Relaxed crystal structures

YMg4Rh (Pmma), relaxed in r2SCAN+rVV10:
{"group": "Pmma", "cell": {"a": 8.4, "b": 4.257, "c": 7.329}, "sites": [["Y", "2e", 0.25, 0, 0.41], ["Mg", "2a", 0, 0, 0], ["Mg", "2f", 0.25, 0.5, 0.0421], ["Mg", "4j", 0.0637, 0.5, 0.6963], ["Rh", "2e", 0.25, 0, 0.7823]]}

Mg4AgIn7 (C2/m), relaxed in r2SCAN+rVV10:
{"group": "C2/m", "cell": {"a": 9.958, "b": 4.433, "c": 12.836, "beta": 107.34}, "sites": [["Mg", "4i", 0.3379, 0, 0.5862], ["Mg", "4i", 0.3448, 0, 0.8422], ["Ag", "2a", 0, 0, 0], ["In", "2c", 0, 0, 0.5], ["In", "4i", 0.004, 0, 0.758], ["In", "4i", 0.3283, 0, 0.0787], ["In", "4i", 0.3266, 0, 0.3312]]}

TbMgSb (I4/mmm), relaxed in r2SCAN+rVV10:
{"group": "I4/mmm", "cell": {"a": 4.349, "c": 15.698}, "sites": [["Tb", "4e", 0, 0, 0.1699], ["Mg", "4c", 0, 0.5, 0], ["Sb", "4e", 0, 0, 0.3647]]}

TbMgSb (P4/nmm), relaxed in r2SCAN+rVV10:
{"group": "P4/nmm", "origin": 2, "cell": {"a": 4.293, "c": 8.395}, "sites": [["Tb", "2c", 0.25, 0.25, 0.6587], ["Mg", "2a", 0.75, 0.25, 0], ["Sb", "2c", 0.25, 0.25, 0.289]]}

Sc2Mg3Ru (P4/mmm), relaxed in r2SCAN+rVV10:
{"group": "P4/mmm", "cell": {"a": 3.227, "c": 11.989}, "sites": [["Sc", "2g", 0, 0, 0.3729], ["Mg", "1a", 0, 0, 0], ["Mg", "2h", 0.5, 0.5, 0.1759], ["Ru", "1d", 0.5, 0.5, 0.5]]}

Er2Mg3Ru (P4/mmm), relaxed in r2SCAN+rVV10:
{"group": "P4/mmm", "cell": {"a": 3.344, "c": 12.235}, "sites": [["Er", "2g", 0, 0, 0.3675], ["Mg", "1a", 0, 0, 0], ["Mg", "2h", 0.5, 0.5, 0.1633], ["Ru", "1d", 0.5, 0.5, 0.5]]}

Sc6Mg5Hg (Cmmm), relaxed in r2SCAN+rVV10:
{"group": "Cmmm", "cell": {"a": 5.049, "b": 15.174, "c": 7.069}, "sites": [["Sc", "4k", 0, 0, 0.2544], ["Sc", "8n", 0, 0.3359, 0.252], ["Mg", "2b", 0.5, 0, 0], ["Mg", "4i", 0, 0.1676, 0], ["Mg", "4j", 0, 0.1722, 0.5], ["Hg", "2c", 0.5, 0, 0.5]]}
